Relaxed point defects in BaBeS2 (I-42d)

Each is one defect in a periodic cell, named by the atoms that it adds and removes. Nearby atoms may have rearranged, and its site needn't be the most stable one. Unless it was free, the lattice is the bulk crystal's, which may come from another functional.

S in place of one Be atom (Ba12Be11S25, charge -4), loosely relaxed in r2SCAN:
48
Lattice="-6.7674 0 7.6909 -6.7674 0 -7.6909 -3.3837 -10.1511 -3.8454" pbc="T T T"
S -11.854 -9.233 -8.857
S -8.493 -4.23 -8.682
S -9.055 -7.687 -7.213
S -10.136 -10.084 -5.994
Ba -7.283 -10.013 -6.006
Ba -6.88 -3.286 -5.853
Be -10.031 -6.582 -5.824
S -5.15 -7.705 -4.961
S -4.932 -1.02 -4.944
S -11.769 -7.559 -4.813
S -8.47 -5.765 -4.645
Ba -10.389 -3.448 -4.009
Be -13.51 -6.811 -3.911
Be -6.757 -6.786 -3.857
Ba -3.513 -3.394 -3.721
S -7.851 -2.466 -3.239
S -14.358 -8.575 -3.063
S -7.718 -8.393 -2.915
S -12.709 -5.086 -2.867
S -5.808 -5.301 -2.728
Ba -3.255 -6.865 -2.086
Ba -9.609 -0.117 -2.095
Be -6.758 -10.046 -1.996
Ba -10.094 -6.718 -1.996
Be -6.855 -3.637 -1.928
Be -13.578 -3.332 -1.94
S -11.794 -2.49 -1.061
S -5.169 -2.561 -1.013
S -11.876 -9.239 -0.925
S -8.404 -4.499 -0.697
Ba -13.317 -6.608 -0.169
Be -3.473 -3.328 -0.061
Ba -6.579 -6.894 0.034
Be -10.146 -3.422 0.022
Be -10.159 -10.102 0.052
Ba -6.724 -0.035 0.545
S -9.17 -1.75 0.824
S -2.58 -1.612 0.822
S -9.219 -8.409 0.948
S -4.319 -4.93 1.023
S -11.069 -4.957 1.135
Be -10.114 -0.121 1.826
Be -10.178 -6.761 1.909
Ba -6.856 -3.429 1.94
S -8.49 -5.872 2.909
S -5.028 -0.84 2.999
S -7.723 -1.652 4.791
Ba -6.786 -0.005 7.575

S in place of one Be atom (Ba12Be11S25, charge +1, atomic moments summing to 0.7 μB), loosely relaxed in r2SCAN:
48
Lattice="-6.7674 0 7.6909 -6.7674 0 -7.6909 -3.3837 -10.1511 -3.8454" pbc="T T T"
S -8.48 -4.312 -8.608
S -9.884 -9.92 -8.135
S -9.193 -8.397 -6.824
Ba -13.524 -10.142 -5.811
Be -10.301 -6.615 -5.736
Ba -6.732 -3.398 -5.75
S -8.423 -5.963 -5.011
S -11.807 -7.671 -4.778
S -5.059 -7.688 -4.797
S -4.694 -0.951 -4.673
Be -6.793 -6.852 -3.889
Ba -10.213 -3.423 -3.929
Be -13.525 -6.785 -3.813
Ba -3.365 -3.537 -3.666
S -7.765 -8.534 -3.041
S -14.409 -8.481 -2.856
S -5.911 -5.183 -2.851
S -7.732 -1.928 -2.888
S -12.637 -5.092 -2.842
Be -13.369 -10.099 -1.96
Ba -10.098 -6.792 -2.009
Be -6.871 -10.096 -1.905
Ba -3.454 -6.885 -1.866
Be -6.698 -3.476 -1.931
Be -13.561 -3.393 -1.884
Ba -3.32 -0.017 -1.863
S -8.564 -4.203 -1.078
S -11.732 -9.225 -1.021
S -5.046 -2.499 -0.994
S -11.887 -2.476 -0.926
S -5.524 -9.002 -0.73
Ba -13.416 -6.741 -0.089
Be -10.199 -3.357 0.004
Be -3.354 -3.328 0.03
Ba -6.792 -0.09 -0.029
Ba -6.92 -6.567 0.114
S -9.234 -8.485 0.992
S -11.01 -5.073 0.992
S -4.347 -4.983 1.002
S -9.24 -1.711 0.972
S -2.434 -1.624 1.014
Be -10.138 -6.791 1.943
Ba -6.843 -3.332 2.032
S -8.45 -5.9 2.93
S -5.118 -0.934 2.861
Ba -10.108 -10.129 3.768
Be -6.748 -0.013 3.844
S -7.685 -1.708 4.817

S in place of one Be atom (Ba12Be11S25, charge +3, atomic moments summing to 0.7 μB), loosely relaxed in r2SCAN:
48
Lattice="-6.7674 0 7.6909 -6.7674 0 -7.6909 -3.3837 -10.1511 -3.8454" pbc="T T T"
S -8.461 -4.322 -8.6
S -12.106 -9.166 -8.538
S -9.727 -10.092 -7.508
S -8.908 -7.603 -6.166
Ba -6.762 -10.063 -5.87
Ba -6.68 -3.401 -5.879
Be -10.676 -6.645 -5.817
S -5.062 -7.667 -4.889
S -8.272 -5.977 -4.931
S -11.956 -7.736 -4.789
S -4.914 -0.979 -4.757
Ba -10.331 -3.432 -4.062
Ba -3.47 -10.07 -3.843
Be -6.647 -6.906 -3.826
Be -13.625 -6.784 -3.824
Ba -3.334 -3.54 -3.725
S -7.668 -8.492 -2.901
S -12.669 -5.075 -2.913
S -14.487 -8.461 -2.816
S -5.817 -5.234 -2.781
S -7.933 -2.4 -2.424
Ba -10.141 -6.797 -2.057
Be -13.447 -10.053 -1.964
Be -6.276 -3.481 -1.97
Ba -10.227 -0.034 -1.969
Be -13.603 -3.374 -1.925
Ba -3.35 -6.885 -1.69
S -8.748 -4.001 -1.248
S -11.771 -9.236 -1.058
S -4.909 -2.425 -1.02
S -11.994 -2.425 -0.934
Ba -13.294 -6.685 -0.201
Ba -6.971 -6.667 0.005
Be -3.289 -3.334 0.008
Be -10.33 -3.241 -0.021
Ba -6.769 -0.08 -0.011
S -10.891 -5.085 0.839
S -9.255 -8.508 0.952
S -4.444 -4.959 0.969
S -9.357 -1.68 0.997
S -2.437 -1.715 1.073
Be -10.112 -6.809 1.9
Be -3.478 -0.057 1.939
Ba -6.93 -3.334 2.031
S -5.165 -0.939 2.825
S -8.464 -5.917 2.867
Be -6.793 -0.02 3.831
S -7.741 -1.689 4.803

S in place of one Be atom (Ba12Be11S25, charge -1, atomic moments summing to 0.7 μB), loosely relaxed in r2SCAN:
48
Lattice="-6.7674 0 7.6909 -6.7674 0 -7.6909 -3.3837 -10.1511 -3.8454" pbc="T T T"
S -11.977 -9.224 -8.704
S -8.509 -4.261 -8.607
S -9.142 -7.969 -6.874
Ba -7.043 -10.124 -6.078
Ba -13.41 -10.145 -5.81
Ba -6.797 -3.27 -5.826
Be -10.05 -6.532 -5.72
S -5.147 -7.675 -4.915
S -4.772 -1.124 -4.932
S -11.764 -7.573 -4.791
S -8.443 -5.68 -4.594
Ba -10.407 -3.411 -3.914
Be -13.52 -6.825 -3.842
Be -6.737 -6.746 -3.807
Ba -10.087 -10.002 -3.712
Ba -3.423 -3.526 -3.713
S -14.408 -8.572 -2.998
S -7.823 -2.187 -3.02
S -7.079 -0.247 -2.895
S -7.646 -8.387 -2.844
S -12.707 -5.127 -2.792
S -5.78 -5.247 -2.68
Ba -3.252 -6.896 -1.871
Ba -10.103 -6.718 -1.904
Be -13.602 -3.373 -1.915
Be -6.749 -3.588 -1.826
S -11.824 -9.229 -1.036
S -11.84 -2.483 -1.037
S -5.167 -2.461 -0.978
S -8.427 -4.41 -0.821
Be -10.191 -10.125 -0.024
Ba -13.393 -6.661 -0.018
Be -10.134 -3.359 -0.02
Be -3.449 -3.3 0.008
Ba -6.682 -6.781 0.127
S -9.103 -1.617 0.632
S -9.249 -8.454 0.948
S -2.536 -1.622 0.896
S -11.02 -4.964 1.08
S -4.333 -4.9 1.068
Be -10.045 -0.112 1.787
Be -10.157 -6.766 1.924
Ba -6.922 -3.331 1.9
Be -3.458 -0.004 1.89
S -5.149 -0.886 2.839
S -8.445 -5.903 2.898
Ba -10.204 -10.146 3.702
S -7.736 -1.681 4.781

S in place of one Be atom (Ba12Be11S25, charge -3, atomic moments summing to 0.6 μB), relaxed in r2SCAN:
48
Lattice="-6.7674 0 7.6909 -6.7674 0 -7.6909 -3.3837 -10.1511 -3.8454" pbc="T T T"
S -8.515 -4.254 -8.661
S -9.101 -7.793 -7.085
Ba -7.2 -10.065 -5.998
Ba -6.87 -3.238 -5.857
Be -10.001 -6.529 -5.786
S -5.122 -7.703 -4.952
S -4.883 -1.03 -4.943
S -11.704 -7.579 -4.787
S -8.416 -5.698 -4.653
Be -13.475 -6.832 -3.885
Be -6.735 -6.77 -3.86
Ba -10.358 -3.408 -3.928
Ba -3.509 -3.449 -3.725
S -7.783 -2.347 -3.154
S -14.345 -8.584 -3.066
S -7.749 -8.417 -3.042
S -12.695 -5.116 -2.824
S -5.793 -5.312 -2.685
S -6.809 -0.03 -2.418
Ba -9.757 -0.062 -2.096
Be -6.805 -10.036 -2.04
Ba -3.252 -6.895 -2.03
Ba -10.086 -6.744 -1.968
Be -6.848 -3.641 -1.9
Be -13.597 -3.356 -1.932
S -5.174 -9.193 -1.176
S -11.818 -2.486 -1.053
S -11.853 -9.243 -0.952
S -5.192 -2.549 -0.986
S -8.432 -4.487 -0.732
Ba -13.343 -6.63 -0.079
Be -10.161 -10.12 0.031
Be -10.159 -3.417 0.014
Be -3.48 -3.312 -0.031
Ba -6.582 -6.838 0.06
Ba -6.751 -0.018 0.412
S -9.165 -1.728 0.76
S -2.579 -1.595 0.806
S -9.205 -8.424 0.933
S -11.064 -4.954 1.143
S -4.317 -4.899 1.082
Be -10.089 -0.126 1.814
Be -10.148 -6.766 1.912
Ba -6.866 -3.406 1.949
S -8.452 -5.892 2.909
S -5.072 -0.863 2.927
Ba -10.18 -10.143 3.726
S -7.733 -1.673 4.786

Ba in place of one S atom (Ba13Be12S23, charge +2, atomic moments summing to 0.8 μB), relaxed in r2SCAN:
48
Lattice="-6.7674 0 7.6909 -6.7674 0 -7.6909 -3.3837 -10.1511 -3.8454" pbc="T T T"
S -11.861 -9.28 -8.766
S -8.423 -4.219 -8.661
Be -10.146 -10.11 -7.727
Ba -6.79 -6.649 -7.543
S -9.333 -8.454 -6.724
Be -10.168 -6.743 -5.793
Ba -6.661 -3.317 -5.786
Ba -6.935 -10.119 -5.71
S -5.155 -7.657 -4.869
S -8.46 -5.877 -4.875
S -11.964 -7.578 -4.76
S -4.85 -0.865 -4.746
Ba -10.009 -3.417 -4.072
Ba -10.204 -10.144 -3.921
Be -6.814 -6.785 -3.862
Be -13.314 -6.236 -3.89
Ba -3.409 -3.566 -3.673
Ba -14.18 -9.034 -3.293
S -12.519 -4.69 -2.953
S -7.551 -1.728 -3.027
S -7.753 -8.445 -2.892
S -5.915 -5.144 -2.865
Ba -10.1 -0.235 -2.477
Ba -10.233 -6.679 -1.975
Be -6.77 -3.422 -1.961
Be -13.569 -3.184 -1.907
Ba -3.412 -6.737 -1.791
S -8.533 -4.256 -1.077
S -11.879 -9.167 -1.039
S -5.121 -2.522 -0.964
S -11.881 -2.315 -0.849
Ba -6.841 -6.753 -0.088
Ba -0.367 -0.057 -0.098
Be -10.147 -10.095 -0.018
Be -10.17 -3.416 -0.014
Be -3.417 -3.414 -0.035
S -4.311 -5.114 0.92
S -10.983 -5.072 1.015
S -9.143 -1.787 0.967
S -2.58 -1.739 0.97
S -9.221 -8.524 1.083
Be -3.478 -0.003 1.843
Ba -6.761 -3.428 1.904
Be -10.172 -6.826 1.963
Be -9.607 -0.69 2.552
S -5.179 -0.905 2.792
S -8.465 -6.036 3.107
S -7.811 -1.573 4.725

Ba in place of one S atom (Ba13Be12S23, charge +4), loosely relaxed in r2SCAN:
48
Lattice="-6.7674 0 7.6909 -6.7674 0 -7.6909 -3.3837 -10.1511 -3.8454" pbc="T T T"
S -11.784 -9.314 -8.85
S -8.43 -4.238 -8.654
Be -10.131 -10.15 -7.736
Ba -6.684 -6.542 -7.385
S -9.293 -8.384 -6.871
Be -10.127 -6.733 -5.832
Ba -7.009 -10.094 -5.707
Ba -6.674 -3.208 -5.705
S -5.158 -7.646 -4.854
S -12.048 -7.709 -4.828
S -8.482 -5.859 -4.839
S -4.767 -0.924 -4.623
Be -13.297 -6.272 -4.133
Ba -10.076 -3.378 -4.032
Ba -10.16 -10.123 -3.94
Be -6.825 -6.779 -3.842
Ba -3.438 -3.633 -3.654
Ba -14.184 -9.129 -2.953
S -7.578 -1.702 -2.981
S -7.729 -8.453 -2.893
S -12.551 -4.874 -2.948
S -5.962 -5.131 -2.838
Ba -10.112 -0.147 -2.491
Ba -10.139 -6.654 -1.996
Be -13.551 -3.368 -1.902
Be -6.786 -3.394 -1.928
Ba -3.555 -6.684 -1.758
S -11.873 -9.029 -1.098
S -8.504 -4.235 -1.005
S -11.905 -2.328 -0.952
S -5.129 -2.53 -0.936
Ba -0.466 -0.128 -0.367
Be -10.124 -9.992 -0.122
Ba -6.852 -6.793 -0.14
Be -10.125 -3.367 0.011
Be -3.44 -3.411 -0.005
S -4.346 -5.133 0.943
S -9.154 -1.642 0.913
S -9.252 -8.477 1.022
S -2.568 -1.773 0.972
S -10.919 -4.973 1.126
Ba -6.815 -3.387 1.806
Be -3.446 -0.028 1.801
Be -10.187 -6.819 1.983
S -5.177 -0.882 2.761
Be -9.273 -0.805 2.798
S -8.528 -6.241 3.337
S -7.95 -1.508 4.464

Ba in place of one S atom (Ba13Be12S23, charge -2, atomic moments summing to 0.8 μB), loosely relaxed in r2SCAN:
48
Lattice="-6.7674 0 7.6909 -6.7674 0 -7.6909 -3.3837 -10.1511 -3.8454" pbc="T T T"
S -11.837 -9.226 -8.86
S -8.339 -4.187 -8.636
Be -10.182 -10.115 -7.775
Ba -6.841 -6.695 -7.593
S -9.339 -8.475 -6.731
Ba -13.484 -10.01 -6.379
Be -10.214 -6.775 -5.788
Ba -6.704 -3.36 -5.781
S -5.163 -7.671 -4.865
S -5.099 -0.878 -4.881
S -8.541 -5.854 -4.836
S -11.978 -7.545 -4.745
Be -6.852 -6.761 -3.902
Ba -10.031 -3.318 -3.88
Ba -3.321 -3.447 -3.674
Be -13.535 -6.366 -3.548
Ba -14.005 -9.361 -3.329
S -5.916 -5.083 -2.956
S -12.525 -4.676 -2.97
S -7.795 -8.42 -2.918
S -7.631 -1.655 -2.925
Be -6.88 -10.124 -2.038
Ba -10.374 -6.763 -1.993
Ba -3.241 -6.739 -2.011
Be -6.771 -3.404 -1.97
Be -13.402 -3.148 -1.864
Ba -3.497 -0.031 -1.942
S -8.512 -4.27 -1.068
S -5.099 -2.541 -0.959
S -11.973 -9.281 -0.937
S -11.664 -2.266 -0.896
Ba -6.814 -6.704 -0.19
Ba -6.916 -0.08 -0.106
Ba -0.26 -0.058 -0.057
Be -10.166 -10.088 -0.008
Be -3.354 -3.429 -0.025
Be -10.113 -3.405 0.054
S -4.26 -5.176 0.803
S -9.294 -8.358 0.866
S -11.062 -5.086 0.922
S -2.575 -1.753 1.021
S -9.106 -1.994 1.278
Be -10.207 -6.763 1.921
Ba -6.631 -3.548 1.982
Be -9.787 -0.792 2.728
S -5.179 -0.87 2.778
S -8.471 -5.899 2.931
S -7.626 -1.562 4.893

Ba in place of one S atom (Ba13Be12S23, charge -4), loosely relaxed in r2SCAN:
48
Lattice="-6.7674 0 7.6909 -6.7674 0 -7.6909 -3.3837 -10.1511 -3.8454" pbc="T T T"
S -8.3 -4.316 -8.692
S -11.897 -9.236 -8.638
Be -10.216 -10.119 -7.683
Ba -6.758 -6.628 -7.188
S -9.265 -8.556 -6.655
Ba -6.73 -3.347 -5.942
Be -10.188 -6.83 -5.849
S -11.883 -7.66 -4.803
S -8.631 -5.87 -4.777
S -5.045 -0.929 -4.847
S -5.186 -7.685 -4.736
Be -13.175 -6.278 -4.021
Ba -9.91 -3.188 -3.965
Be -6.907 -6.691 -3.812
S -5.974 -4.797 -3.268
S -12.394 -4.617 -3.203
S -7.749 -8.329 -2.733
S -7.638 -1.558 -2.726
Ba -3.835 -6.573 -2.13
Ba -3.409 -0.074 -2.12
Ba -14.736 -8.116 -2.011
Ba -10.414 -6.716 -2.028
Be -13.454 -3.295 -1.951
Be -6.734 -3.333 -1.995
Be -6.845 -10.094 -1.896
Ba -10.217 -0.102 -1.768
S -11.957 -9.331 -1.076
S -8.385 -4.408 -1.109
S -5.028 -2.525 -0.983
S -11.775 -2.547 -0.857
Be -3.312 -3.443 -0.088
Ba -0.074 -0.109 -0.054
Be -10.007 -3.555 -0.04
Ba -6.752 -0.036 0.072
Ba -6.938 -6.862 0.224
S -4.239 -5.216 0.741
S -9.043 -1.999 0.947
S -10.895 -5.174 0.984
S -2.54 -1.717 0.976
S -9.347 -8.571 1.052
Ba -6.568 -3.512 1.822
Be -10.01 -0.485 1.816
Be -10.157 -6.875 2.04
S -5.139 -0.889 2.839
S -8.427 -6.07 3.158
Ba -10.032 -3.401 3.635
Be -6.822 -0.034 3.823
S -7.66 -1.673 4.818

Ba in place of one S atom (Ba13Be12S23, charge +3, atomic moments summing to 0.4 μB), relaxed in r2SCAN:
48
Lattice="-6.7674 0 7.6909 -6.7674 0 -7.6909 -3.3837 -10.1511 -3.8454" pbc="T T T"
S -11.78 -9.328 -8.823
S -8.436 -4.225 -8.685
Ba -6.739 -6.587 -7.444
S -9.327 -8.425 -6.765
Be -10.153 -6.74 -5.8
Ba -7.007 -10.101 -5.687
Ba -6.654 -3.257 -5.738
S -5.149 -7.651 -4.85
S -12.067 -7.686 -4.805
S -8.481 -5.865 -4.835
S -4.788 -0.898 -4.653
Be -13.321 -6.247 -4.102
Ba -10.062 -3.376 -4.075
Ba -10.172 -10.107 -3.914
Be -6.746 -0.009 -3.862
Be -6.815 -6.786 -3.836
Ba -3.454 -3.596 -3.66
S -12.54 -4.788 -3.042
S -7.575 -1.73 -2.983
Ba -14.261 -8.977 -2.941
S -7.729 -8.445 -2.868
S -5.925 -5.161 -2.815
Ba -10.133 -0.206 -2.367
Ba -10.165 -6.619 -1.994
Be -13.544 -3.376 -1.916
Be -6.774 -3.416 -1.929
Ba -3.449 -6.734 -1.733
S -11.83 -9.038 -1.12
S -8.502 -4.246 -1.008
S -5.128 -2.523 -0.937
S -11.93 -2.402 -0.939
Ba -0.368 -0.132 -0.348
Be -10.133 -10 -0.13
Ba -6.827 -6.827 -0.123
Be -10.136 -3.389 0.008
Be -3.428 -3.404 -0.021
S -4.329 -5.133 0.928
S -2.556 -1.742 0.943
S -9.19 -1.64 0.894
S -9.238 -8.501 1.04
S -10.944 -5.007 1.084
Ba -6.825 -3.388 1.812
Be -3.441 -0.018 1.84
Be -10.181 -6.823 1.961
S -5.163 -0.9 2.787
Be -9.302 -0.766 2.753
S -8.524 -6.139 3.218
S -7.964 -1.503 4.462

Ba in place of one S atom (Ba13Be12S23, charge +1, atomic moments summing to 0.4 μB), relaxed in r2SCAN:
48
Lattice="-6.7674 0 7.6909 -6.7674 0 -7.6909 -3.3837 -10.1511 -3.8454" pbc="T T T"
S -11.896 -9.273 -8.723
S -8.426 -4.227 -8.673
Be -10.164 -10.096 -7.73
Ba -6.772 -6.646 -7.581
S -9.318 -8.454 -6.746
Be -10.182 -6.75 -5.802
Ba -6.664 -3.361 -5.792
Ba -6.894 -10.097 -5.721
S -8.449 -5.897 -4.9
S -5.141 -7.669 -4.843
S -4.891 -0.846 -4.806
S -11.918 -7.537 -4.749
Ba -9.97 -3.424 -4.134
Ba -10.198 -10.134 -3.935
Be -6.812 -6.788 -3.864
Be -13.317 -6.242 -3.699
Ba -3.392 -3.54 -3.69
Ba -14.208 -8.919 -3.36
S -12.487 -4.582 -3.017
S -7.545 -1.721 -3.025
S -7.767 -8.431 -2.879
S -5.908 -5.132 -2.882
Ba -10.177 -0.361 -2.432
Be -6.869 -10.145 -1.991
Ba -10.314 -6.678 -2.004
Be -6.767 -3.422 -1.975
Be -13.554 -3.184 -1.883
Ba -3.396 -6.74 -1.813
S -8.545 -4.268 -1.111
S -11.885 -9.201 -1.015
S -5.107 -2.508 -0.992
S -11.917 -2.383 -0.767
Ba -6.856 -6.779 -0.053
Be -3.411 -3.406 -0.052
Be -10.157 -10.119 0.003
Be -10.174 -3.445 -0.012
Ba -0.294 -0.065 -0.031
S -4.305 -5.107 0.894
S -9.147 -1.791 0.939
S -10.968 -5.096 1.032
S -2.576 -1.724 0.959
S -9.21 -8.551 1.125
Ba -6.755 -3.448 1.917
Be -10.142 -6.837 2.004
Be -9.681 -0.645 2.458
S -5.197 -0.909 2.773
S -8.44 -6.001 3.091
S -7.787 -1.577 4.783

Ba in place of one S atom (Ba13Be12S23, charge -1, atomic moments summing to 1.3 μB), relaxed in r2SCAN:
48
Lattice="-6.7674 0 7.6909 -6.7674 0 -7.6909 -3.3837 -10.1511 -3.8454" pbc="T T T"
S -11.957 -9.28 -8.702
S -8.433 -4.24 -8.71
Be -10.211 -10.117 -7.77
Ba -6.775 -6.639 -7.605
S -9.334 -8.447 -6.775
Ba -6.854 -10.116 -5.86
Be -10.141 -6.723 -5.805
Ba -6.653 -3.381 -5.734
S -5.16 -0.727 -5.037
S -8.394 -5.889 -4.93
S -5.146 -7.677 -4.822
S -11.762 -7.397 -4.642
Ba -9.96 -3.432 -4.259
Ba -10.249 -10.127 -3.984
Be -6.793 -6.768 -3.849
Ba -3.325 -3.431 -3.759
Be -13.258 -6.193 -3.64
Ba -14.071 -8.916 -3.467
S -12.422 -4.519 -2.988
S -7.6 -1.73 -2.977
S -7.783 -8.399 -2.893
S -5.875 -5.091 -2.909
Ba -10.363 -0.553 -2.434
Be -6.897 -10.121 -2.028
Be -6.757 -3.428 -1.966
Ba -10.284 -6.682 -1.924
Ba -3.397 -6.748 -1.914
Be -13.498 -3.187 -1.819
S -11.965 -9.227 -0.969
S -8.467 -4.303 -1.013
S -5.087 -2.481 -1.03
S -11.95 -2.459 -0.591
Be -3.397 -3.391 -0.098
Be -10.214 -10.122 -0.001
Ba -0.269 -0.08 -0.031
Be -10.133 -3.466 0.056
Ba -6.806 -6.895 0.167
S -4.274 -5.096 0.852
S -2.581 -1.711 0.92
S -10.954 -5.148 1.037
S -9.187 -1.801 1.019
S -9.264 -8.568 1.105
Ba -6.75 -3.45 1.891
Be -10.144 -6.858 2.012
Be -9.848 -0.694 2.58
S -5.265 -0.875 2.666
S -8.372 -5.981 3.056
S -7.671 -1.594 4.869

Be in place of one S atom (Ba12Be13S23, charge +2), relaxed in r2SCAN:
48
Lattice="-6.7674 0 7.6909 -6.7674 0 -7.6909 -3.3837 -10.1511 -3.8454" pbc="T T T"
S -11.858 -9.22 -8.675
S -8.491 -4.254 -8.68
Be -10.243 -10.127 -7.673
Ba -6.832 -6.702 -7.571
S -11.05 -5.153 -6.679
S -9.325 -8.477 -6.636
Be -9.967 -6.69 -5.814
Ba -6.772 -3.356 -5.789
S -5.105 -7.71 -4.812
S -8.407 -5.852 -4.79
S -5.178 -0.842 -4.835
S -12.09 -7.74 -4.552
Be -13.693 -6.499 -3.856
Ba -10.139 -3.407 -3.856
Ba -16.858 -10.11 -3.824
Be -6.747 -6.797 -3.814
Ba -3.434 -3.349 -3.809
S -7.706 -8.462 -2.869
Be -13.058 -8.438 -2.903
S -12.695 -5 -2.899
S -7.666 -1.703 -2.877
S -5.838 -5.118 -2.844
Ba -10.18 -0.079 -2.07
Ba -3.336 -6.772 -1.951
Be -6.758 -10.141 -1.948
Ba -10.143 -6.732 -1.889
Be -6.769 -3.414 -1.912
Be -13.583 -3.304 -1.938
Ba -3.424 -0.012 -1.817
S -12.075 -9.149 -1.264
S -8.484 -4.29 -0.979
S -11.871 -2.46 -0.992
S -5.098 -2.527 -0.915
Ba -6.794 -6.76 -0.055
Be -10.198 -3.428 -0.03
Be -3.383 -3.39 0.021
Ba -6.761 -0.047 -0.016
S -9.304 -8.454 0.901
S -11.104 -5.096 0.932
S -9.292 -1.76 0.955
S -2.46 -1.675 0.951
Be -10.255 -6.786 1.898
Ba -6.785 -3.413 1.934
Be -10.261 -0.264 1.934
S -5.056 -0.942 2.844
S -8.601 -5.874 2.91
Be -6.571 -0.081 3.913
S -7.716 -1.576 4.771

Be in place of one S atom (Ba12Be13S23, charge +4), loosely relaxed in r2SCAN:
48
Lattice="-6.7674 0 7.6909 -6.7674 0 -7.6909 -3.3837 -10.1511 -3.8454" pbc="T T T"
S -11.857 -9.244 -8.697
S -8.532 -4.252 -8.677
Be -10.241 -10.114 -7.687
Ba -6.775 -6.49 -7.448
S -9.293 -8.392 -6.714
S -11.117 -5.127 -6.628
Be -9.859 -6.578 -5.921
Ba -6.73 -10.11 -5.731
Ba -6.808 -3.268 -5.737
S -5.073 -7.682 -4.759
S -8.408 -5.811 -4.758
S -5.141 -0.845 -4.828
S -12.28 -7.937 -4.465
Be -13.496 -6.391 -3.917
Ba -10.195 -3.408 -3.947
Ba -16.9 -10.135 -3.839
Be -6.74 -6.79 -3.785
Ba -3.514 -3.469 -3.647
Be -12.554 -9.201 -2.98
S -7.683 -8.435 -2.87
S -7.65 -1.724 -2.943
S -12.627 -4.982 -2.848
S -5.926 -5.159 -2.735
Ba -10.179 -0.139 -2.27
Be -6.762 -10.139 -2.002
Ba -10.146 -6.786 -1.918
Be -6.815 -3.403 -1.916
Be -13.623 -3.317 -1.944
Ba -3.442 -6.776 -1.829
S -12.33 -8.941 -1.02
S -5.099 -2.56 -0.957
S -11.918 -2.474 -0.962
S -8.561 -4.226 -0.914
Ba -6.5 -0.018 -0.285
Be -10.397 -3.639 -0.199
Ba -6.828 -6.775 -0.04
Be -3.416 -3.378 0.016
S -9.278 -1.084 0.649
S -9.335 -8.483 0.871
S -2.483 -1.646 0.878
S -11.028 -5.006 1.151
Ba -6.972 -3.321 1.861
Be -10.203 -6.84 1.963
Be -10.13 -0.339 2.291
S -5.112 -0.946 2.728
S -8.561 -6.027 3.102
Be -6.542 -0.139 3.914
S -7.738 -1.632 4.68

Be in place of one S atom (Ba12Be13S23, charge +3, atomic moments summing to 0.4 μB), loosely relaxed in r2SCAN:
48
Lattice="-6.7674 0 7.6909 -6.7674 0 -7.6909 -3.3837 -10.1511 -3.8454" pbc="T T T"
S -11.863 -9.224 -8.675
S -8.5 -4.253 -8.684
Be -10.242 -10.104 -7.678
Ba -6.813 -6.63 -7.505
S -11.06 -5.155 -6.674
S -9.324 -8.448 -6.63
Be -9.862 -6.612 -5.897
Ba -6.758 -3.328 -5.786
S -5.179 -0.789 -4.905
S -5.106 -7.709 -4.814
S -8.381 -5.822 -4.778
S -12.25 -7.812 -4.556
Be -13.637 -6.384 -3.926
Ba -10.12 -3.444 -3.886
Be -6.734 -6.799 -3.801
Ba -3.473 -3.371 -3.777
S -7.708 -8.463 -2.875
Be -13.062 -8.389 -2.857
S -12.66 -4.991 -2.886
S -7.629 -1.714 -2.918
S -5.845 -5.14 -2.803
Ba -10.152 -0.143 -2.154
Be -6.754 -10.14 -1.965
Ba -3.377 -6.783 -1.903
Ba -10.141 -6.721 -1.876
Be -6.765 -3.419 -1.904
Be -13.592 -3.303 -1.933
Ba -3.457 -0.001 -1.828
S -12.192 -9.099 -1.24
S -8.489 -4.293 -0.985
S -11.883 -2.462 -0.98
S -5.106 -2.514 -0.91
Ba -6.794 -6.769 -0.053
Be -10.2 -3.438 -0.035
Be -3.394 -3.381 0.009
Ba -6.775 -0.033 -0.05
S -9.306 -8.482 0.893
S -9.261 -1.757 0.922
S -2.473 -1.671 0.929
S -11.076 -5.079 0.976
Be -10.253 -6.805 1.908
Ba -6.802 -3.413 1.908
Be -10.159 -0.407 2.055
S -5.046 -0.967 2.823
S -8.616 -5.896 2.967
Ba -10.163 -10.133 3.828
Be -6.486 -0.154 3.981
S -7.727 -1.587 4.753

Be in place of one S atom (Ba12Be13S23, charge +1, atomic moments summing to 0.5 μB), relaxed in r2SCAN:
48
Lattice="-6.7674 0 7.6909 -6.7674 0 -7.6909 -3.3837 -10.1511 -3.8454" pbc="T T T"
S -11.853 -9.216 -8.684
S -8.468 -4.233 -8.698
Be -10.228 -10.138 -7.688
Ba -6.844 -6.718 -7.635
S -11.033 -5.172 -6.731
S -9.323 -8.488 -6.646
Be -9.999 -6.716 -5.813
Ba -6.747 -3.381 -5.802
S -5.175 -0.869 -4.857
S -5.101 -7.71 -4.796
S -8.422 -5.86 -4.805
S -12.127 -7.724 -4.569
Ba -10.073 -3.382 -3.862
Ba -16.827 -10.099 -3.796
Be -6.756 -6.789 -3.822
Ba -3.397 -3.317 -3.815
Be -13.689 -6.482 -3.722
S -12.643 -4.876 -2.951
Be -13.244 -8.455 -2.91
S -7.722 -8.459 -2.872
S -5.828 -5.095 -2.875
S -7.662 -1.679 -2.846
Ba -3.314 -6.76 -1.965
Ba -10.176 -0.057 -2.01
Be -6.763 -10.137 -1.943
Ba -10.229 -6.743 -1.924
Be -6.763 -3.414 -1.916
Be -13.54 -3.261 -1.926
Ba -3.438 0 -1.825
S -12.131 -9.168 -1.249
S -8.49 -4.335 -1.038
S -5.102 -2.516 -0.899
S -11.844 -2.443 -0.929
Ba -6.8 -6.761 -0.052
Be -10.159 -3.466 -0.021
Be -3.371 -3.388 0.007
Ba -6.847 -0.052 0.011
S -9.299 -8.441 0.906
S -11.103 -5.136 0.902
S -2.457 -1.685 0.969
S -9.232 -1.908 1.055
Be -10.274 -0.285 1.779
Be -10.242 -6.782 1.915
Ba -6.727 -3.461 1.95
S -8.59 -5.858 2.93
S -5.066 -0.923 2.857
Be -6.594 -0.055 3.917
S -7.7 -1.539 4.826
